Relaxed structures from a DFT study of these cases:
- a Si dangling bond (backed by three Si, a centre of the Pb family) with N in place of the Si near the interface of Si4O5N2 on Si(001)
- a Si dangling bond (backed by three Si, a centre of the Pb family) near the interface of Si4O5N2 on Si(001)

They can include metastable forms and reference structures, such as a clean host or a free molecule. Learned potentials proposed many of the starting structures, and made any amorphous part.

A periodic cell (H5N23O54Si153, charge -2), relaxed in r2SCAN:
235
Lattice="11.5491 0 0 0 11.5491 0 -0.5436 -0.5228 28.8671" pbc="T T T"
O 10.91 7.278 0.14
O 0.413 11.345 0.299
O 3.315 11.321 0.321
Si 10.317 11.404 0.513
Si 9.304 3.831 0.555
O 5.156 6.024 0.592
Si 4.958 11.253 0.624
Si 2.2 3.56 0.655
Si 4.585 7.537 0.651
Si 5.188 3.281 0.819
Si 9.474 7.444 0.994
Si 2.288 7.587 1.023
Si 1.861 11.35 1.126
Si 9.581 1.784 1.81
O 5.581 8.078 1.821
Si 5.482 5.231 2.037
Si 1.814 5.525 2.034
Si 9.576 9.57 1.971
Si 5.501 1.459 2.131
Si 1.86 1.828 2.236
Si 9.397 5.509 2.217
Si 5.56 9.666 2.284
Si 1.844 9.424 2.389
Si 7.603 1.723 3.266
Si 11.376 1.857 3.413
Si 7.41 5.597 3.418
Si 11.419 5.558 3.432
Si 7.639 9.649 3.399
Si 3.674 5.56 3.52
Si 11.365 9.452 3.524
Si 3.722 1.726 3.64
Si 3.721 9.564 3.748
Si 7.523 3.648 4.749
Si 7.526 7.605 4.715
Si 7.61 -0.065 4.826
Si 11.384 7.499 4.824
Si 11.391 11.448 4.792
Si 3.733 3.688 4.935
Si 11.406 3.699 4.864
Si 3.732 7.513 4.894
Si 3.675 11.448 5.063
Si 9.438 7.536 6.147
Si 9.507 -0.102 6.204
Si 1.773 3.688 6.25
Si 5.68 3.68 6.243
Si 9.451 3.7 6.174
Si 1.764 7.535 6.202
Si 5.679 7.555 6.21
Si 5.691 11.43 6.24
Si 1.698 -0.112 6.265
Si 9.468 5.631 7.546
Si 9.478 9.483 7.525
Si 1.756 1.784 7.627
Si 5.664 1.77 7.62
Si 9.49 1.794 7.588
Si 1.782 5.632 7.6
Si 5.702 5.63 7.592
Si 1.741 9.479 7.552
Si 5.657 9.487 7.579
Si 3.711 1.759 8.943
Si 3.737 5.645 8.941
Si -0.159 9.495 8.927
Si 3.681 9.506 8.892
Si 7.583 9.498 8.941
Si -0.149 1.782 8.982
Si 7.58 1.762 8.973
Si -0.159 5.638 8.954
Si 7.612 5.634 8.982
Si -0.133 -0.154 10.346
Si 3.688 -0.159 10.313
Si -0.131 3.699 10.321
Si 3.725 3.689 10.277
Si 7.596 3.682 10.311
Si -0.133 7.6 10.302
Si 3.698 7.608 10.276
Si 7.604 7.592 10.316
Si 7.574 -0.152 10.363
Si 5.651 3.698 11.625
Si 5.638 7.68 11.608
Si 1.798 -0.158 11.735
Si 5.602 -0.15 11.683
Si 9.512 -0.146 11.741
Si 9.506 3.615 11.684
Si 1.812 3.661 11.659
Si 1.787 7.592 11.684
Si 9.53 7.65 11.697
Si 5.569 5.713 12.837
Si 9.519 5.622 12.855
Si 5.606 1.78 13.023
Si 1.783 5.604 12.967
Si 1.792 1.775 13.108
Si 1.837 9.478 13.141
Si 5.644 9.528 13.125
Si 9.559 1.728 13.173
Si 9.553 9.544 13.19
Si 7.544 5.789 14.042
Si -0.185 5.449 14.264
Si 3.724 5.705 14.303
Si 7.52 1.716 14.392
Si 3.737 1.792 14.448
Si 7.58 9.652 14.524
Si -0.04 1.619 14.617
Si -0.041 9.538 14.586
Si 3.757 9.543 14.556
Si 7.336 3.864 15.27
Si -0.104 7.385 15.525
Si 7.544 7.569 15.588
Si 3.626 3.812 15.706
Si 3.626 -0.054 15.842
Si -0.243 3.617 15.844
Si 3.741 7.52 15.857
Si 7.61 -0.01 16.074
Si 0.114 -0.224 16.272
Si 9.06 3.866 16.743
Si 5.615 4.462 16.772
Si 9.499 7.103 16.772
Si 5.773 6.811 16.92
Si 1.701 6.862 16.904
Si 1.724 4.372 17.028
Si 5.504 -0.031 17.233
N 9.269 5.442 17.398
N 1.273 -0.197 17.48
Si 9.665 -0.044 17.514
O 8.252 2.795 17.768
O 1.321 7.752 18.232
O 5.331 10.112 18.151
O 5.999 3.969 18.329
N 5.593 1.353 18.378
N 9.74 7.64 18.43
O 1.996 3.701 18.509
O 6.25 6.964 18.494
O 9.378 10.239 18.506
O 10.045 1.141 18.616
Si 6.842 2.599 18.575
Si 9.664 6.008 18.936
Si 1.681 -0.08 19.084
N 3.422 -0.102 19.431
O 11.087 5.427 19.448
Si 9.334 8.935 19.443
Si 4.334 9.957 19.449
O 3.36 8.653 19.505
Si 4.435 1.288 19.697
Si 1.749 8.37 19.652
N 0.963 1.492 19.836
Si 7.091 7.041 19.873
Si 10.808 1.327 20.039
Si 1.857 3.005 19.969
N 7.741 8.639 20.028
N 1.123 9.97 19.994
O 7.335 2.317 20.087
N 8.445 5.907 20.115
N 3.412 2.494 20.531
O 1.31 7.096 20.681
O 5.319 9.735 20.735
O 7.506 -0.318 20.796
Si 0.414 5.689 20.79
O 10.309 9.035 20.793
O 10.1 2.5 20.935
O 1.28 4.275 20.933
H 6.099 6.79 20.923
O 10.599 0.007 20.952
Si 6.917 9.74 21.026
Si -0.117 10.189 21.146
Si 6.963 1.167 21.187
N 5.279 1.092 21.262
Si 8.975 5.633 21.715
H 2.816 0.481 22.039
Si 3.806 1.562 21.999
N 10.713 5.849 22.016
O 8.56 4.158 22.241
Si 9.165 2.66 22.263
O 7.89 1.654 22.433
O 8.077 6.697 22.555
O 7.196 9.267 22.579
O 0.542 10.328 22.65
Si 7.184 7.814 23.291
O 5.606 7.382 23.371
O 3.915 2.004 23.582
O 10.062 2.438 23.587
H 1.27 4.766 23.693
Si 10.935 6.156 23.693
O 10.778 7.742 24.056
Si 0.989 10.876 24.123
H 7.044 4.405 24.316
N 0.839 5.459 24.291
O 3.205 8.088 24.336
O 2.495 -0.084 24.369
O 9.631 5.537 24.459
O 0.025 0.545 24.569
Si 4.682 7.506 24.689
Si 3.569 1.032 24.874
Si 10.467 1.657 24.93
N 7.807 7.76 24.898
N 0.859 9.485 25.121
N 7.087 4.964 25.157
Si 8.363 6.1 25.297
Si 10.89 8.749 25.326
O 4.904 0.272 25.401
O 4.573 6.03 25.396
O 9.77 9.906 25.431
Si 2.173 8.501 25.541
O 9.216 0.917 25.649
N 5.357 8.626 25.81
Si 1.332 5.543 25.943
O 11.035 2.763 25.959
Si 7.039 8.836 26.018
N 7.262 10.558 26.02
O 3.032 1.958 26.095
Si 5.72 5.149 26.167
O 1.794 7.07 26.209
Si 8.893 11.003 26.258
O 2.461 4.464 26.38
Si 5.917 -0.075 26.638
O 10.873 7.907 26.704
O 2.938 9.373 26.657
N 5.09 3.674 26.786
N 8.852 6.166 26.925
Si 3.395 3.283 26.994
N -0.013 5.246 26.985
Si 4.438 9.106 27.167
O 6.478 1.303 27.287
Si -0.4 3.604 27.328
O 6.286 6.033 27.419
Si 10.445 6.503 27.403
O 7.435 8.385 27.537
O 9.222 10.972 27.85
Si 6.069 2.753 27.925
Si 7.618 6.802 27.941
N 5.088 10.545 27.868
O 0.708 2.84 28.212
O 4.373 7.89 28.212
O 9.861 3.573 28.268
O 7.419 3.443 28.486
H 1.215 7.303 28.537
N 3.185 2.981 28.711

A periodic cell (H5N23O54Si153, charge +2), relaxed in r2SCAN:
235
Lattice="11.5491 0 0 0 11.5491 0 -0.5436 -0.5228 28.8671" pbc="T T T"
O 10.921 7.284 0.137
O 0.402 11.348 0.343
O 3.309 11.323 0.367
Si 9.307 3.835 0.529
Si 10.303 11.416 0.502
O 5.151 6.02 0.606
Si 4.588 7.539 0.648
Si 4.958 11.259 0.615
Si 2.191 3.557 0.654
Si 5.177 3.273 0.806
Si 9.481 7.441 0.975
Si 2.285 7.585 1.017
Si 1.851 11.35 1.149
Si 9.567 1.794 1.823
O 5.576 8.079 1.831
Si 5.477 5.226 2.04
Si 9.555 9.565 1.973
Si 1.809 5.527 2.054
Si 5.495 1.465 2.153
Si 9.404 5.51 2.212
Si 1.841 1.837 2.271
Si 5.548 9.659 2.304
Si 1.823 9.403 2.409
Si 7.593 1.723 3.279
Si 11.351 1.863 3.433
Si 7.413 5.588 3.411
Si 11.409 5.552 3.44
Si 7.627 9.646 3.413
Si 3.665 5.547 3.525
Si 11.335 9.455 3.532
Si 3.71 1.722 3.651
Si 3.696 9.553 3.759
Si 7.509 7.596 4.722
Si 7.592 -0.068 4.841
Si 7.505 3.652 4.76
Si 11.36 7.492 4.842
Si 11.365 11.443 4.816
Si 11.376 3.708 4.895
Si 3.716 7.498 4.91
Si 3.71 3.685 4.954
Si 3.657 11.434 5.079
Si 9.476 -0.103 6.224
Si 9.413 3.704 6.202
Si 1.743 7.53 6.21
Si 5.66 7.547 6.219
Si 9.405 7.528 6.169
Si 1.675 -0.114 6.276
Si 1.75 3.684 6.263
Si 5.66 3.676 6.253
Si 5.672 11.426 6.251
Si 9.444 9.48 7.541
Si 1.73 1.782 7.64
Si 5.636 1.769 7.63
Si 9.455 1.795 7.607
Si 1.748 5.627 7.613
Si 5.664 5.627 7.608
Si 9.409 5.63 7.591
Si 1.722 9.472 7.564
Si 5.632 9.482 7.585
Si 3.685 1.753 8.949
Si 3.661 9.501 8.9
Si 11.36 9.494 8.925
Si 7.542 1.755 8.99
Si 11.368 1.778 8.984
Si 3.705 5.639 8.952
Si 7.539 5.633 9.043
Si 11.352 5.639 8.959
Si 7.545 9.499 8.957
Si -0.165 -0.157 10.338
Si 3.661 -0.161 10.317
Si -0.173 3.696 10.317
Si 3.686 3.679 10.289
Si -0.172 7.598 10.297
Si 3.664 7.604 10.285
Si 7.53 -0.153 10.379
Si 7.523 3.654 10.358
Si 7.538 7.617 10.361
Si 1.762 -0.162 11.723
Si 5.555 -0.155 11.712
Si 9.479 -0.151 11.73
Si 9.467 3.611 11.685
Si 1.769 3.666 11.657
Si 5.573 3.653 11.7
Si 1.746 7.585 11.677
Si 5.564 7.7 11.678
Si 9.495 7.652 11.702
Si 9.485 5.618 12.846
Si 5.53 5.701 12.853
Si 1.757 5.606 12.958
Si 5.508 1.723 13.122
Si 1.745 1.771 13.084
Si 1.799 9.473 13.117
Si 9.509 1.72 13.157
Si 9.51 9.549 13.18
Si 5.556 9.575 13.206
Si 7.519 5.784 14.054
Si -0.213 5.449 14.25
Si 3.694 5.701 14.305
Si 7.489 1.717 14.402
Si 7.549 9.644 14.529
Si -0.082 1.659 14.588
Si 3.574 1.766 14.572
Si -0.066 9.519 14.556
Si 3.619 9.545 14.658
Si 7.305 3.861 15.277
Si -0.118 7.379 15.506
Si 7.52 7.567 15.588
Si 3.602 3.834 15.722
Si -0.25 3.635 15.84
Si 3.728 7.492 15.872
Si 7.601 -0.018 16.046
Si 3.333 -0.071 16.136
Si 0.226 -0.201 16.163
Si 9.055 3.876 16.744
Si 5.608 4.464 16.802
Si 9.49 7.106 16.771
Si 1.682 6.86 16.884
Si 1.715 4.398 17.034
Si 5.771 6.819 16.953
N 1.775 -0.111 17.156
Si 5.481 -0.028 17.321
N 9.269 5.449 17.381
Si 9.741 -0.048 17.51
O 8.278 2.793 17.76
O 1.339 7.831 18.154
O 5.389 10.088 18.182
O 6.023 3.972 18.342
N 5.637 1.367 18.404
N 9.758 7.646 18.408
O 2.075 3.712 18.478
O 6.271 6.986 18.504
O 9.432 10.238 18.468
O 10.127 1.155 18.561
Si 6.884 2.614 18.599
Si 9.677 6.014 18.931
Si 1.825 -0.036 19.006
N 3.518 -0.088 19.408
O 11.112 5.439 19.409
Si 9.375 8.941 19.433
O 3.381 8.676 19.508
Si 4.399 9.942 19.493
Si 1.767 8.399 19.591
Si 4.505 1.32 19.746
N 1.034 1.482 19.681
N 1.129 10.053 19.804
Si 1.92 3.029 19.941
Si 7.12 7.06 19.891
Si 10.876 1.352 20.001
N 7.788 8.657 20.027
O 7.393 2.323 20.094
N 8.465 5.917 20.105
N 3.448 2.5 20.542
O 1.316 7.133 20.605
O 10.401 9.062 20.733
O 7.542 -0.309 20.785
Si 0.432 5.707 20.763
O 5.368 9.732 20.771
O 10.659 0.044 20.916
O 10.193 2.528 20.894
O 1.306 4.283 20.879
H 6.119 6.825 20.931
Si 6.976 9.747 21.054
Si -0.043 10.234 21.077
Si 7.03 1.177 21.209
N 5.337 1.127 21.29
Si 9.004 5.642 21.712
H 2.879 0.482 22.029
Si 3.853 1.58 22.036
N 10.746 5.864 21.993
Si 9.252 2.674 22.242
O 8.612 4.154 22.201
O 7.995 1.647 22.421
O 8.097 6.704 22.536
O 0.676 10.331 22.545
O 7.259 9.274 22.592
Si 7.215 7.815 23.302
O 5.634 7.402 23.363
O 3.937 2.017 23.606
O 10.153 2.466 23.56
H 1.247 4.723 23.712
Si 10.953 6.159 23.686
O 10.78 7.742 24.039
Si 1.035 10.859 24.071
O 2.528 -0.088 24.349
H 7.057 4.381 24.328
N 0.853 5.459 24.283
O 3.227 8.088 24.325
O 9.639 5.531 24.433
O 0.038 0.512 24.483
Si 4.703 7.508 24.68
Si 3.585 1.026 24.889
Si 10.517 1.644 24.896
N 7.827 7.752 24.906
N 0.877 9.473 25.067
N 7.101 4.952 25.162
Si 8.379 6.087 25.293
Si 10.905 8.748 25.31
O 4.924 0.276 25.413
O 4.59 6.031 25.384
O 9.787 9.904 25.433
Si 2.188 8.494 25.521
O 9.251 0.918 25.608
N 5.373 8.625 25.814
O -0.449 2.726 25.945
Si 1.34 5.542 25.937
Si 7.058 8.835 26.023
N 7.28 10.559 26.029
O 3.034 1.942 26.111
Si 5.729 5.148 26.161
O 1.805 7.067 26.202
Si 8.914 11.015 26.238
O 2.463 4.459 26.384
Si 5.939 -0.075 26.644
O 2.939 9.37 26.649
O 10.893 7.902 26.69
N 5.09 3.673 26.791
N 8.864 6.156 26.924
Si 3.396 3.279 26.985
N -0.007 5.234 26.982
Si 4.44 9.106 27.156
O 6.499 1.3 27.306
Si -0.399 3.589 27.304
O 6.287 6.027 27.423
Si 10.458 6.503 27.392
O 7.45 8.382 27.545
O 9.241 11.008 27.84
Si 6.068 2.752 27.917
Si 7.625 6.796 27.927
N 5.086 10.547 27.875
O 0.677 2.836 28.244
O 9.831 3.534 28.212
O 4.373 7.904 28.226
O 7.39 3.459 28.528
H 1.208 7.303 28.534
N 3.173 2.976 28.719

A periodic cell (H5N23O54Si153), relaxed in r2SCAN:
235
Lattice="11.5491 0 0 0 11.5491 0 -0.5436 -0.5228 28.8671" pbc="T T T"
O 10.921 7.285 0.137
O 0.406 11.347 0.316
O 3.307 11.314 0.335
Si 9.311 3.831 0.542
Si 10.309 11.411 0.508
O 5.148 6.023 0.594
Si 4.952 11.248 0.625
Si 2.196 3.559 0.663
Si 4.578 7.537 0.651
Si 5.184 3.279 0.823
Si 9.483 7.443 0.989
Si 2.28 7.588 1.026
Si 1.853 11.348 1.14
Si 9.57 1.788 1.814
O 5.568 8.072 1.831
Si 5.474 5.232 2.037
Si 1.806 5.526 2.041
Si 9.564 9.569 1.968
Si 5.487 1.457 2.139
Si 9.4 5.508 2.211
Si 1.847 1.829 2.25
Si 5.545 9.66 2.29
Si 1.825 9.418 2.4
Si 7.588 1.721 3.271
Si 11.357 1.859 3.427
Si 7.406 5.595 3.411
Si 11.408 5.557 3.442
Si 7.626 9.644 3.401
Si 3.664 5.56 3.524
Si 11.342 9.448 3.534
Si 3.708 1.724 3.65
Si 3.703 9.559 3.755
Si 7.503 3.65 4.75
Si 7.506 7.598 4.718
Si 7.588 -0.069 4.828
Si 11.354 7.492 4.839
Si 11.364 11.446 4.8
Si 3.711 3.688 4.941
Si 11.377 3.705 4.882
Si 3.711 7.508 4.902
Si 3.651 11.443 5.069
Si 9.477 -0.105 6.213
Si 5.657 3.678 6.248
Si 9.412 3.704 6.195
Si 1.74 7.531 6.21
Si 5.656 7.549 6.217
Si 9.403 7.527 6.17
Si 5.668 11.425 6.243
Si 1.672 -0.114 6.268
Si 1.749 3.686 6.258
Si 9.441 9.483 7.539
Si 1.726 1.781 7.631
Si 5.635 1.765 7.621
Si 9.452 1.792 7.6
Si 1.746 5.629 7.61
Si 5.667 5.627 7.607
Si 9.405 5.629 7.592
Si 1.71 9.477 7.555
Si 5.628 9.483 7.582
Si 3.681 1.755 8.942
Si 3.65 9.502 8.892
Si 11.358 9.492 8.927
Si 7.539 1.756 8.988
Si 11.367 1.781 8.982
Si 3.703 5.637 8.951
Si 7.537 5.631 9.048
Si 11.351 5.636 8.961
Si 7.542 9.499 8.957
Si -0.171 -0.156 10.341
Si 3.655 -0.162 10.31
Si -0.178 3.695 10.323
Si 3.686 3.674 10.289
Si -0.176 7.6 10.302
Si 3.66 7.609 10.283
Si 7.527 -0.154 10.382
Si 7.521 3.648 10.365
Si 7.538 7.621 10.367
Si 1.763 -0.162 11.721
Si 5.546 -0.153 11.708
Si 9.476 -0.15 11.737
Si 9.464 3.612 11.691
Si 1.77 3.665 11.655
Si 5.568 3.655 11.703
Si 1.744 7.579 11.677
Si 9.495 7.646 11.708
Si 5.557 7.702 11.673
Si 9.482 5.616 12.861
Si 5.538 5.706 12.857
Si 1.755 5.6 12.968
Si 5.506 1.717 13.124
Si 1.74 1.772 13.088
Si 1.797 9.473 13.116
Si 9.502 1.722 13.166
Si 9.508 9.547 13.186
Si 5.557 9.576 13.205
Si 7.513 5.787 14.054
Si -0.212 5.443 14.252
Si 3.699 5.699 14.299
Si 7.479 1.722 14.402
Si 7.545 9.642 14.529
Si -0.085 1.659 14.589
Si 3.572 1.769 14.57
Si -0.064 9.512 14.554
Si 3.62 9.543 14.656
Si 7.316 3.865 15.287
Si -0.124 7.376 15.513
Si 7.523 7.566 15.599
Si 3.605 3.838 15.729
Si -0.257 3.631 15.857
Si 3.728 7.486 15.873
Si 7.603 -0.017 16.041
Si 3.336 -0.07 16.128
Si 0.223 -0.205 16.157
Si 9.059 3.877 16.742
Si 5.609 4.462 16.801
Si 9.489 7.109 16.768
Si 1.684 6.855 16.876
Si 1.713 4.397 17.027
Si 5.77 6.814 16.95
N 1.776 -0.113 17.162
Si 5.484 -0.029 17.312
N 9.266 5.452 17.391
Si 9.74 -0.051 17.501
O 8.285 2.794 17.776
O 1.346 7.822 18.159
O 5.389 10.09 18.188
N 5.641 1.363 18.409
O 6.018 3.97 18.351
N 9.764 7.647 18.415
O 2.075 3.721 18.484
O 6.264 6.986 18.511
O 9.433 10.244 18.478
O 10.129 1.149 18.563
Si 6.886 2.617 18.598
Si 9.68 6.015 18.929
Si 1.825 -0.037 18.995
N 3.516 -0.088 19.417
O 11.112 5.436 19.42
Si 9.378 8.942 19.433
O 3.381 8.678 19.521
Si 4.399 9.944 19.494
Si 1.767 8.397 19.59
Si 4.507 1.319 19.744
N 1.036 1.483 19.684
N 1.128 10.052 19.805
Si 1.921 3.03 19.939
Si 7.123 7.059 19.886
Si 10.877 1.351 19.997
N 7.791 8.658 20.029
O 7.386 2.326 20.101
N 8.469 5.92 20.108
N 3.449 2.5 20.544
O 1.317 7.134 20.613
O 10.399 9.067 20.741
O 7.542 -0.309 20.793
Si 0.434 5.707 20.768
O 5.368 9.733 20.775
O 10.664 0.048 20.922
O 10.192 2.527 20.894
O 1.309 4.283 20.889
H 6.129 6.828 20.936
Si 6.976 9.745 21.054
Si -0.041 10.236 21.077
Si 7.027 1.179 21.209
N 5.335 1.124 21.294
Si 9.007 5.644 21.712
H 2.876 0.482 22.031
Si 3.85 1.578 22.034
N 10.748 5.864 21.998
Si 9.252 2.673 22.242
O 8.615 4.155 22.203
O 7.992 1.649 22.423
O 8.1 6.703 22.541
O 0.678 10.336 22.548
O 7.258 9.272 22.593
Si 7.216 7.814 23.305
O 5.636 7.399 23.364
O 3.936 2.018 23.604
O 10.152 2.462 23.559
H 1.233 4.709 23.717
Si 10.954 6.16 23.69
O 10.784 7.744 24.04
Si 1.036 10.862 24.074
H 7.063 4.382 24.329
N 0.855 5.458 24.283
O 3.231 8.083 24.32
O 2.528 -0.082 24.351
O 9.639 5.534 24.435
O 0.039 0.516 24.487
Si 4.707 7.505 24.685
Si 3.588 1.031 24.894
Si 10.514 1.645 24.902
N 7.829 7.754 24.906
N 0.879 9.474 25.065
N 7.103 4.955 25.161
Si 8.38 6.089 25.3
Si 10.907 8.749 25.314
O 4.926 0.276 25.409
O 4.594 6.026 25.383
O 9.79 9.906 25.43
Si 2.192 8.494 25.517
O 9.248 0.913 25.604
N 5.374 8.623 25.814
O -0.46 2.732 25.947
Si 1.343 5.539 25.941
Si 7.057 8.836 26.027
N 7.279 10.559 26.024
O 3.036 1.949 26.109
Si 5.732 5.144 26.168
O 1.805 7.068 26.192
Si 8.912 11.012 26.245
O 2.469 4.459 26.377
O 2.946 9.372 26.637
Si 5.934 -0.077 26.651
O 10.896 7.901 26.688
N 5.095 3.671 26.792
N 8.868 6.16 26.925
Si 3.399 3.282 27.002
N -0.005 5.235 26.98
Si 4.442 9.104 27.163
O 6.493 1.301 27.303
Si -0.392 3.588 27.316
O 6.295 6.032 27.418
Si 10.461 6.502 27.4
O 7.453 8.382 27.543
O 9.238 11.002 27.839
Si 6.071 2.752 27.932
Si 7.63 6.796 27.938
N 5.089 10.543 27.872
O 0.7 2.836 28.228
O 9.847 3.542 28.229
O 4.367 7.893 28.215
O 7.408 3.455 28.507
H 1.212 7.302 28.537
N 3.18 2.982 28.72

A periodic cell (H5N23O54Si153, charge +1, net moment 1 μB), relaxed in r2SCAN:
235
Lattice="11.5491 0 0 0 11.5491 0 -0.5436 -0.5228 28.8671" pbc="T T T"
O 10.92 7.284 0.136
O 0.402 11.347 0.329
O 3.306 11.319 0.351
Si 9.307 3.833 0.535
Si 10.304 11.414 0.504
O 5.148 6.021 0.6
Si 4.581 7.538 0.649
Si 4.953 11.254 0.619
Si 2.193 3.558 0.656
Si 5.18 3.276 0.813
Si 9.481 7.442 0.981
Si 2.281 7.586 1.021
Si 1.85 11.35 1.144
Si 9.567 1.791 1.818
O 5.571 8.076 1.83
Si 5.474 5.229 2.039
Si 1.805 5.527 2.046
Si 9.557 9.567 1.969
Si 5.49 1.462 2.145
Si 9.399 5.51 2.211
Si 1.842 1.834 2.26
Si 5.545 9.66 2.297
Si 1.822 9.41 2.404
Si 7.589 1.723 3.275
Si 11.352 1.862 3.429
Si 7.408 5.592 3.411
Si 11.406 5.555 3.44
Si 7.625 9.646 3.406
Si 3.662 5.553 3.523
Si 11.336 9.453 3.532
Si 3.708 1.724 3.649
Si 3.697 9.557 3.757
Si 7.505 7.598 4.719
Si 7.589 -0.068 4.834
Si 7.502 3.652 4.754
Si 11.355 7.493 4.839
Si 11.362 11.446 4.807
Si 3.708 3.687 4.947
Si 11.375 3.708 4.887
Si 3.711 7.503 4.905
Si 3.652 11.439 5.074
Si 9.474 -0.103 6.218
Si 5.657 3.678 6.25
Si 9.411 3.705 6.197
Si 1.739 7.532 6.209
Si 5.656 7.549 6.217
Si 9.402 7.529 6.168
Si 5.668 11.427 6.246
Si 1.671 -0.112 6.271
Si 1.748 3.686 6.26
Si 9.441 9.482 7.539
Si 1.726 1.783 7.635
Si 5.634 1.768 7.625
Si 9.452 1.795 7.603
Si 1.746 5.629 7.61
Si 5.663 5.628 7.606
Si 9.406 5.631 7.591
Si 1.714 9.476 7.558
Si 5.628 9.484 7.583
Si 3.681 1.755 8.944
Si 3.654 9.503 8.894
Si 11.357 9.494 8.925
Si 7.539 1.757 8.988
Si 11.366 1.781 8.982
Si 3.702 5.639 8.951
Si 7.536 5.634 9.044
Si 11.35 5.639 8.959
Si 7.542 9.5 8.956
Si -0.17 -0.155 10.339
Si 3.656 -0.16 10.312
Si -0.177 3.697 10.319
Si 3.684 3.678 10.288
Si -0.176 7.6 10.299
Si 3.66 7.609 10.282
Si 7.527 -0.152 10.38
Si 7.521 3.653 10.36
Si 7.536 7.62 10.363
Si 1.761 -0.161 11.721
Si 5.548 -0.152 11.709
Si 9.476 -0.149 11.732
Si 9.464 3.614 11.687
Si 1.768 3.666 11.655
Si 5.569 3.656 11.7
Si 1.744 7.583 11.677
Si 5.558 7.703 11.674
Si 9.493 7.65 11.704
Si 9.482 5.618 12.854
Si 5.533 5.705 12.853
Si 1.754 5.604 12.962
Si 5.505 1.721 13.121
Si 1.741 1.772 13.085
Si 1.796 9.474 13.116
Si 9.504 1.722 13.16
Si 9.507 9.549 13.182
Si 5.555 9.577 13.204
Si 7.514 5.787 14.052
Si -0.214 5.446 14.251
Si 3.695 5.701 14.301
Si 7.482 1.722 14.4
Si 7.545 9.644 14.527
Si -0.085 1.66 14.587
Si 3.572 1.769 14.57
Si -0.066 9.516 14.554
Si 3.618 9.545 14.655
Si 7.311 3.865 15.281
Si -0.123 7.378 15.509
Si 7.52 7.568 15.593
Si 3.603 3.838 15.725
Si -0.255 3.633 15.849
Si 3.727 7.49 15.871
Si 7.6 -0.016 16.041
Si 3.334 -0.07 16.131
Si 0.223 -0.203 16.159
Si 9.056 3.877 16.741
Si 5.608 4.463 16.8
Si 9.487 7.108 16.768
Si 1.682 6.858 16.879
Si 1.713 4.398 17.029
Si 5.769 6.817 16.95
N 1.774 -0.112 17.157
Si 5.481 -0.028 17.315
N 9.266 5.451 17.386
Si 9.739 -0.049 17.504
O 8.281 2.793 17.767
O 1.342 7.827 18.155
O 5.388 10.09 18.184
O 6.019 3.971 18.345
N 5.638 1.366 18.405
N 9.76 7.647 18.41
O 2.075 3.717 18.48
O 6.265 6.987 18.507
O 9.429 10.242 18.472
O 10.127 1.152 18.561
Si 6.884 2.616 18.597
Si 9.678 6.015 18.928
Si 1.823 -0.036 18.999
N 3.515 -0.087 19.412
O 11.111 5.438 19.414
Si 9.375 8.942 19.432
O 3.379 8.678 19.514
Si 4.398 9.944 19.493
Si 1.765 8.398 19.589
Si 4.505 1.32 19.744
N 1.034 1.483 19.681
N 1.127 10.053 19.803
Si 1.919 3.03 19.939
Si 7.12 7.059 19.887
Si 10.876 1.352 19.997
N 7.788 8.657 20.027
O 7.389 2.324 20.095
N 8.466 5.919 20.105
N 3.447 2.5 20.543
O 1.315 7.135 20.608
O 10.398 9.066 20.736
O 7.541 -0.309 20.789
Si 0.432 5.708 20.765
O 5.367 9.733 20.773
O 10.661 0.047 20.919
O 10.191 2.528 20.892
O 1.306 4.284 20.883
H 6.123 6.825 20.932
Si 6.975 9.746 21.054
Si -0.044 10.235 21.076
Si 7.028 1.178 21.208
N 5.336 1.126 21.291
Si 9.005 5.643 21.71
H 2.879 0.479 22.028
Si 3.85 1.578 22.034
N 10.746 5.864 21.995
Si 9.251 2.674 22.241
O 8.613 4.154 22.201
O 7.992 1.648 22.42
O 8.098 6.703 22.538
O 0.675 10.334 22.546
O 7.258 9.273 22.592
Si 7.214 7.814 23.303
O 5.634 7.4 23.363
O 3.935 2.017 23.605
O 10.152 2.463 23.557
H 1.236 4.714 23.714
Si 10.952 6.159 23.687
O 10.78 7.743 24.038
Si 1.034 10.86 24.072
H 7.059 4.38 24.329
N 0.853 5.459 24.282
O 3.228 8.085 24.321
O 2.526 -0.086 24.35
O 9.639 5.532 24.434
O 0.037 0.513 24.486
Si 4.704 7.506 24.682
Si 3.585 1.028 24.891
Si 10.513 1.644 24.898
N 7.826 7.752 24.905
N 0.876 9.473 25.065
N 7.101 4.952 25.161
Si 8.379 6.087 25.296
Si 10.904 8.748 25.311
O 4.923 0.275 25.411
O 4.591 6.028 25.383
O 9.787 9.905 25.431
Si 2.189 8.494 25.517
O 9.247 0.914 25.603
N 5.372 8.624 25.813
O -0.459 2.729 25.946
Si 1.34 5.54 25.938
Si 7.056 8.834 26.024
N 7.278 10.558 26.026
O 3.034 1.945 26.109
Si 5.729 5.146 26.164
O 1.804 7.067 26.196
Si 8.911 11.013 26.24
O 2.465 4.458 26.379
Si 5.935 -0.077 26.646
O 2.941 9.371 26.642
O 10.894 7.901 26.688
N 5.091 3.671 26.791
N 8.865 6.157 26.924
Si 3.397 3.28 26.992
N -0.007 5.234 26.98
Si 4.439 9.104 27.158
O 6.494 1.3 27.304
Si -0.396 3.588 27.309
O 6.29 6.029 27.42
Si 10.459 6.502 27.395
O 7.45 8.381 27.544
O 9.238 11.006 27.838
Si 6.069 2.752 27.923
Si 7.626 6.795 27.931
N 5.085 10.544 27.873
O 0.69 2.835 28.232
O 9.841 3.539 28.225
O 4.368 7.898 28.22
O 7.399 3.456 28.514
H 1.21 7.304 28.535
N 3.176 2.979 28.718
